Relaxed crystal structures

Na2MnBr4 (Cmmm), relaxed in r2SCAN+U:
{"group": "Cmmm", "cell": {"a": 8.493, "b": 11.765, "c": 4.03}, "sites": [["Na", "4e", 0.25, 0.25, 0], ["Mn", "2c", 0.5, 0, 0.5], ["Br", "4g", 0.2804, 0, 0], ["Br", "4j", 0, 0.2695, 0.5]]}

MnBr2 (P-3m1), relaxed in r2SCAN+U:
{"group": "P-3m1", "cell": {"a": 3.891, "c": 6.524}, "sites": [["Mn", "1a", 0, 0, 0], ["Br", "2d", "1/3", "2/3", 0.2319]]}

Cs2NaMnBr6 (I4/mmm), relaxed in r2SCAN+U:
{"group": "I4/mmm", "cell": {"a": 7.705, "c": 11.186}, "sites": [["Cs", "4d", 0, 0.5, 0.25], ["Na", "2a", 0, 0, 0], ["Mn", "2b", 0, 0, 0.5], ["Br", "4e", 0, 0, 0.2532], ["Br", "8h", 0.2696, 0.2696, 0]]}

Ni2MnBr6 (P-31m), relaxed in r2SCAN+U:
{"group": "P-31m", "cell": {"a": 6.498, "c": 6.486}, "sites": [["Mn", "1a", 0, 0, 0], ["Ni", "2c", "1/3", "2/3", 0], ["Br", "6k", 0.3468, 0, 0.2247]]}

TlMnBr3 (Pnma), relaxed in r2SCAN+U:
{"group": "Pnma", "cell": {"a": 7.555, "b": 10.621, "c": 7.358}, "sites": [["Tl", "4c", 0.062, 0.25, 0.983], ["Mn", "4b", 0, 0, 0.5], ["Br", "4c", 0.4963, 0.25, 0.0689], ["Br", "8d", 0.2954, 0.0334, 0.7035]]}

K2NaMnBr6 (P21/c), relaxed in r2SCAN+U:
{"group": "P2_1/n", "cell": {"a": 7.324, "b": 7.635, "c": 10.986, "beta": 86.49}, "sites": [["Mn", "2a", 0, 0, 0], ["Na", "2d", 0, 0, 0.5], ["K", "4e", 0.5176, 0.9261, 0.2597], ["Br", "4e", 0.0794, 0.0061, 0.2429], ["Br", "4e", 0.7193, 0.1796, 0.049], ["Br", "4e", 0.1801, 0.2787, 0.9581]]}

Li2MnBr4 (Cmmm), relaxed in r2SCAN+U:
{"group": "Cmmm", "cell": {"a": 7.796, "b": 11.059, "c": 3.883}, "sites": [["Li", "4e", 0.25, 0.25, 0], ["Mn", "2c", 0.5, 0, 0.5], ["Br", "4g", 0.2588, 0, 0], ["Br", "4j", 0, 0.2562, 0.5]]}

Cs2MnBr5 (P4/mmm), relaxed in r2SCAN+U:
{"group": "P4/mmm", "cell": {"a": 7.521, "c": 5.506}, "sites": [["Cs", "2e", 0, 0.5, 0.5], ["Mn", "1a", 0, 0, 0], ["Br", "1b", 0, 0, 0.5], ["Br", "4j", 0.2355, 0.2355, 0]]}

Cs2MnBr5 (P4/mmm), relaxed in r2SCAN:
{"group": "P4/mmm", "cell": {"a": 7.515, "c": 5.486}, "sites": [["Cs", "2e", 0, 0.5, 0.5], ["Mn", "1a", 0, 0, 0], ["Br", "1b", 0, 0, 0.5], ["Br", "4j", 0.2333, 0.2333, 0]]}
